Relaxed structures from a DFT study of these cases:
- Ru on Al's site in Mo3Al (Pm-3n)
- Ru on Mo's site in Mo3Al (Pm-3n)

They can include metastable forms and reference structures, such as a clean host or a free molecule. Learned potentials proposed many of the starting structures, and made any amorphous part.

A periodic cell (Al53Mo162Ru), relaxed in r2SCAN:
216
Lattice="14.8408 0 0 0 14.8408 0 0 0 14.8408" pbc="T T T"
Ru 0 0 0
Al 4.945 0 0
Al 9.895 0 0
Mo 2.469 1.241 0
Mo 7.42 1.237 0
Mo 12.372 1.241 0
Mo 2.468 3.707 0
Mo 7.42 3.713 0
Mo 12.373 3.707 0
Al 0 4.945 0
Al 4.944 4.947 0
Al 9.897 4.947 0
Mo 2.472 6.184 0
Mo 7.42 6.184 0
Mo 12.369 6.184 0
Mo 2.472 8.656 0
Mo 7.42 8.657 0
Mo 12.369 8.656 0
Al 0 9.895 0
Al 4.944 9.893 0
Al 9.897 9.893 0
Mo 2.468 11.134 0
Mo 7.42 11.128 0
Mo 12.373 11.134 0
Mo 2.469 13.6 0
Mo 7.42 13.604 0
Mo 12.372 13.6 0
Mo 0 2.469 1.241
Mo 4.948 2.477 1.238
Mo 9.892 2.477 1.238
Mo 0 7.42 1.237
Mo 4.946 7.42 1.237
Mo 9.894 7.42 1.237
Mo 0 12.372 1.241
Mo 4.948 12.364 1.238
Mo 9.892 12.364 1.238
Mo 1.241 0 2.469
Mo 3.707 0 2.468
Mo 6.184 0 2.472
Mo 8.656 0 2.472
Mo 11.134 0 2.468
Mo 13.6 0 2.469
Al 2.477 2.477 2.477
Al 7.42 2.473 2.472
Al 12.364 2.477 2.477
Mo 1.238 4.948 2.477
Mo 3.711 4.948 2.473
Mo 6.183 4.947 2.473
Mo 8.658 4.947 2.473
Mo 11.13 4.948 2.473
Mo 13.603 4.948 2.477
Al 2.472 7.42 2.473
Al 7.42 7.42 2.474
Al 12.369 7.42 2.473
Mo 1.238 9.892 2.477
Mo 3.711 9.893 2.473
Mo 6.183 9.893 2.473
Mo 8.658 9.893 2.473
Mo 11.13 9.893 2.473
Mo 13.603 9.892 2.477
Al 2.477 12.364 2.477
Al 7.42 12.368 2.472
Al 12.364 12.364 2.477
Mo 0 2.468 3.707
Mo 4.948 2.473 3.711
Mo 9.893 2.473 3.711
Mo 0 7.42 3.713
Mo 4.946 7.42 3.711
Mo 9.895 7.42 3.711
Mo 0 12.373 3.707
Mo 4.948 12.368 3.711
Mo 9.893 12.368 3.711
Al 0 0 4.945
Al 4.947 0 4.944
Al 9.893 0 4.944
Mo 2.477 1.238 4.948
Mo 7.42 1.237 4.946
Mo 12.364 1.238 4.948
Mo 2.473 3.711 4.948
Mo 7.42 3.711 4.946
Mo 12.368 3.711 4.948
Al 0 4.944 4.947
Al 4.947 4.947 4.947
Al 9.894 4.947 4.947
Mo 2.473 6.183 4.947
Mo 7.42 6.184 4.948
Mo 12.367 6.183 4.947
Mo 2.473 8.658 4.947
Mo 7.42 8.657 4.948
Mo 12.367 8.658 4.947
Al 0 9.897 4.947
Al 4.947 9.894 4.947
Al 9.894 9.894 4.947
Mo 2.473 11.13 4.948
Mo 7.42 11.13 4.946
Mo 12.368 11.13 4.948
Mo 2.477 13.603 4.948
Mo 7.42 13.604 4.946
Mo 12.364 13.603 4.948
Mo 0 2.472 6.184
Mo 4.947 2.473 6.183
Mo 9.893 2.473 6.183
Mo 0 7.42 6.184
Mo 4.948 7.42 6.184
Mo 9.893 7.42 6.184
Mo 0 12.369 6.184
Mo 4.947 12.367 6.183
Mo 9.893 12.367 6.183
Mo 1.237 0 7.42
Mo 3.713 0 7.42
Mo 6.184 0 7.42
Mo 8.657 0 7.42
Mo 11.128 0 7.42
Mo 13.604 0 7.42
Al 2.473 2.472 7.42
Al 7.42 2.474 7.42
Al 12.368 2.472 7.42
Mo 1.237 4.946 7.42
Mo 3.711 4.946 7.42
Mo 6.184 4.948 7.42
Mo 8.657 4.948 7.42
Mo 11.13 4.946 7.42
Mo 13.604 4.946 7.42
Al 2.474 7.42 7.42
Al 7.42 7.42 7.42
Al 12.366 7.42 7.42
Mo 1.237 9.894 7.42
Mo 3.711 9.895 7.42
Mo 6.184 9.893 7.42
Mo 8.657 9.893 7.42
Mo 11.13 9.895 7.42
Mo 13.604 9.894 7.42
Al 2.473 12.369 7.42
Al 7.42 12.366 7.42
Al 12.368 12.369 7.42
Mo 0 2.472 8.656
Mo 4.947 2.473 8.658
Mo 9.893 2.473 8.658
Mo 0 7.42 8.657
Mo 4.948 7.42 8.657
Mo 9.893 7.42 8.657
Mo 0 12.369 8.656
Mo 4.947 12.367 8.658
Mo 9.893 12.367 8.658
Al 0 0 9.895
Al 4.947 0 9.897
Al 9.893 0 9.897
Mo 2.477 1.238 9.892
Mo 7.42 1.237 9.894
Mo 12.364 1.238 9.892
Mo 2.473 3.711 9.893
Mo 7.42 3.711 9.895
Mo 12.368 3.711 9.893
Al 0 4.944 9.893
Al 4.947 4.947 9.894
Al 9.894 4.947 9.894
Mo 2.473 6.183 9.893
Mo 7.42 6.184 9.893
Mo 12.367 6.183 9.893
Mo 2.473 8.658 9.893
Mo 7.42 8.657 9.893
Mo 12.367 8.658 9.893
Al 0 9.897 9.893
Al 4.947 9.894 9.894
Al 9.894 9.894 9.894
Mo 2.473 11.13 9.893
Mo 7.42 11.13 9.895
Mo 12.368 11.13 9.893
Mo 2.477 13.603 9.892
Mo 7.42 13.604 9.894
Mo 12.364 13.603 9.892
Mo 0 2.468 11.134
Mo 4.948 2.473 11.13
Mo 9.893 2.473 11.13
Mo 0 7.42 11.128
Mo 4.946 7.42 11.13
Mo 9.895 7.42 11.13
Mo 0 12.373 11.134
Mo 4.948 12.368 11.13
Mo 9.893 12.368 11.13
Mo 1.241 0 12.372
Mo 3.707 0 12.373
Mo 6.184 0 12.369
Mo 8.656 0 12.369
Mo 11.134 0 12.373
Mo 13.6 0 12.372
Al 2.477 2.477 12.364
Al 7.42 2.473 12.369
Al 12.364 2.477 12.364
Mo 1.238 4.948 12.364
Mo 3.711 4.948 12.368
Mo 6.183 4.947 12.367
Mo 8.658 4.947 12.367
Mo 11.13 4.948 12.368
Mo 13.603 4.948 12.364
Al 2.472 7.42 12.368
Al 7.42 7.42 12.366
Al 12.369 7.42 12.368
Mo 1.238 9.892 12.364
Mo 3.711 9.893 12.368
Mo 6.183 9.893 12.367
Mo 8.658 9.893 12.367
Mo 11.13 9.893 12.368
Mo 13.603 9.892 12.364
Al 2.477 12.364 12.364
Al 7.42 12.368 12.369
Al 12.364 12.364 12.364
Mo 0 2.469 13.6
Mo 4.948 2.477 13.603
Mo 9.892 2.477 13.603
Mo 0 7.42 13.604
Mo 4.946 7.42 13.604
Mo 9.894 7.42 13.604
Mo 0 12.372 13.6
Mo 4.948 12.364 13.603
Mo 9.892 12.364 13.603

A periodic cell (Al54Mo161Ru), relaxed in r2SCAN:
216
Lattice="14.8408 0 0 0 14.8408 0 0 0 14.8408" pbc="T T T"
Al 0.014 0 0.018
Al 4.952 0 0
Al 9.894 0 -0.001
Mo 7.421 1.237 0
Mo 12.372 1.232 0.002
Mo 2.475 3.706 0.005
Mo 7.42 3.711 0
Mo 12.37 3.709 0.002
Al 0.001 4.947 -0.001
Al 4.947 4.946 0
Al 9.894 4.947 0
Mo 2.474 6.182 0
Mo 7.421 6.184 0
Mo 12.368 6.183 0
Mo 2.474 8.659 0
Mo 7.421 8.657 0
Mo 12.368 8.658 0
Al 0.001 9.894 -0.001
Al 4.947 9.894 0
Al 9.894 9.894 0
Mo 2.475 11.135 0.005
Mo 7.42 11.13 0
Mo 12.37 11.132 0.002
Mo 7.421 13.604 0
Mo 12.372 13.609 0.002
Mo 4.942 2.471 1.241
Mo 9.894 2.473 1.237
Mo 14.835 2.475 1.238
Mo 0.001 7.42 1.236
Mo 4.947 7.42 1.237
Mo 9.896 7.42 1.237
Mo 4.942 12.369 1.241
Mo 9.894 12.367 1.237
Mo 14.835 12.366 1.238
Ru 1.237 0 2.473
Mo 3.722 0 2.473
Mo 6.185 0 2.473
Mo 8.657 0 2.473
Mo 11.129 0 2.473
Mo 13.592 0 2.473
Al 2.46 2.455 2.473
Al 7.42 2.474 2.473
Al 12.362 2.473 2.473
Mo 1.241 4.944 2.473
Mo 3.707 4.941 2.473
Mo 6.183 4.946 2.473
Mo 8.657 4.946 2.473
Mo 11.132 4.948 2.473
Mo 13.607 4.938 2.473
Al 2.474 7.42 2.473
Al 7.421 7.42 2.473
Al 12.371 7.42 2.473
Mo 1.241 9.897 2.473
Mo 3.707 9.9 2.473
Mo 6.183 9.895 2.473
Mo 8.657 9.895 2.473
Mo 11.132 9.893 2.473
Mo 13.607 9.903 2.473
Al 2.46 12.385 2.473
Al 7.42 12.367 2.473
Al 12.362 12.368 2.473
Mo 4.942 2.471 3.706
Mo 9.894 2.473 3.71
Mo 14.835 2.475 3.709
Mo 0.001 7.42 3.711
Mo 4.947 7.42 3.71
Mo 9.896 7.42 3.71
Mo 4.942 12.369 3.706
Mo 9.894 12.367 3.71
Mo 14.835 12.366 3.709
Al 0.014 0 4.929
Al 4.952 0 4.947
Al 9.894 0 4.948
Mo 2.48 1.235 4.949
Mo 7.421 1.237 4.947
Mo 12.372 1.232 4.945
Mo 2.475 3.706 4.942
Mo 7.42 3.711 4.947
Mo 12.37 3.709 4.945
Al 0.001 4.947 4.947
Al 4.947 4.946 4.947
Al 9.894 4.947 4.947
Mo 2.474 6.182 4.947
Mo 7.421 6.184 4.947
Mo 12.368 6.183 4.947
Mo 2.474 8.659 4.947
Mo 7.421 8.657 4.947
Mo 12.368 8.658 4.947
Al 0.001 9.894 4.947
Al 4.947 9.894 4.947
Al 9.894 9.894 4.947
Mo 2.475 11.135 4.942
Mo 7.42 11.13 4.947
Mo 12.37 11.132 4.945
Mo 2.48 13.605 4.949
Mo 7.421 13.604 4.947
Mo 12.372 13.609 4.945
Mo 4.944 2.471 6.182
Mo 9.894 2.473 6.184
Mo 14.839 2.468 6.18
Mo 0 7.42 6.184
Mo 4.948 7.42 6.184
Mo 9.894 7.42 6.184
Mo 4.944 12.369 6.182
Mo 9.894 12.367 6.184
Mo 14.839 12.372 6.18
Mo 1.232 0 7.417
Mo 3.707 0 7.412
Mo 6.182 0 7.421
Mo 8.658 0 7.42
Mo 11.131 0 7.419
Mo 13.607 0 7.415
Al 2.472 2.474 7.42
Al 7.42 2.473 7.42
Al 12.367 2.473 7.42
Mo 1.237 4.947 7.42
Mo 3.71 4.947 7.421
Mo 6.183 4.946 7.419
Mo 8.657 4.947 7.42
Mo 11.131 4.946 7.419
Mo 13.604 4.947 7.421
Al 2.474 7.42 7.42
Al 7.42 7.42 7.421
Al 12.367 7.42 7.42
Mo 1.237 9.894 7.42
Mo 3.71 9.894 7.421
Mo 6.183 9.895 7.419
Mo 8.657 9.894 7.42
Mo 11.131 9.895 7.419
Mo 13.604 9.893 7.421
Al 2.472 12.367 7.42
Al 7.42 12.368 7.42
Al 12.367 12.367 7.42
Mo 0 2.474 8.655
Mo 4.947 2.474 8.657
Mo 9.893 2.474 8.657
Mo 0 7.42 8.657
Mo 4.947 7.42 8.657
Mo 9.894 7.42 8.657
Mo 0 12.367 8.655
Mo 4.947 12.367 8.657
Mo 9.893 12.367 8.657
Al -0.001 0 9.894
Al 4.943 0 9.894
Al 9.893 0 9.894
Mo 2.472 1.238 9.894
Mo 7.419 1.237 9.894
Mo 12.367 1.237 9.894
Mo 2.473 3.71 9.894
Mo 7.421 3.71 9.894
Mo 12.367 3.71 9.894
Al 0 4.947 9.894
Al 4.947 4.947 9.894
Al 9.894 4.947 9.894
Mo 2.473 6.183 9.894
Mo 7.42 6.183 9.894
Mo 12.367 6.184 9.894
Mo 2.473 8.657 9.894
Mo 7.42 8.657 9.894
Mo 12.367 8.657 9.894
Al 0 9.894 9.894
Al 4.947 9.894 9.894
Al 9.894 9.894 9.894
Mo 2.473 11.131 9.894
Mo 7.421 11.13 9.894
Mo 12.367 11.131 9.894
Mo 2.472 13.603 9.894
Mo 7.419 13.604 9.894
Mo 12.367 13.604 9.894
Mo 0 2.474 11.133
Mo 4.947 2.474 11.131
Mo 9.893 2.474 11.13
Mo 0 7.42 11.131
Mo 4.947 7.42 11.131
Mo 9.894 7.42 11.131
Mo 0 12.367 11.133
Mo 4.947 12.367 11.131
Mo 9.893 12.367 11.13
Mo 1.232 0 12.371
Mo 3.707 0 12.376
Mo 6.182 0 12.366
Mo 8.658 0 12.368
Mo 11.131 0 12.369
Mo 13.607 0 12.373
Al 2.472 2.474 12.368
Al 7.42 2.473 12.368
Al 12.367 2.473 12.368
Mo 1.237 4.947 12.367
Mo 3.71 4.947 12.367
Mo 6.183 4.946 12.368
Mo 8.657 4.947 12.367
Mo 11.131 4.946 12.368
Mo 13.604 4.947 12.367
Al 2.474 7.42 12.367
Al 7.42 7.42 12.367
Al 12.367 7.42 12.367
Mo 1.237 9.894 12.367
Mo 3.71 9.894 12.367
Mo 6.183 9.895 12.368
Mo 8.657 9.894 12.367
Mo 11.131 9.895 12.368
Mo 13.604 9.893 12.367
Al 2.472 12.367 12.368
Al 7.42 12.368 12.368
Al 12.367 12.367 12.368
Mo 4.944 2.471 13.606
Mo 9.894 2.473 13.604
Mo 14.839 2.468 13.608
Mo 0 7.42 13.604
Mo 4.948 7.42 13.604
Mo 9.894 7.42 13.604
Mo 4.944 12.369 13.606
Mo 9.894 12.367 13.604
Mo 14.839 12.372 13.608
Mo 2.48 1.235 14.839
Mo 2.48 13.605 14.839
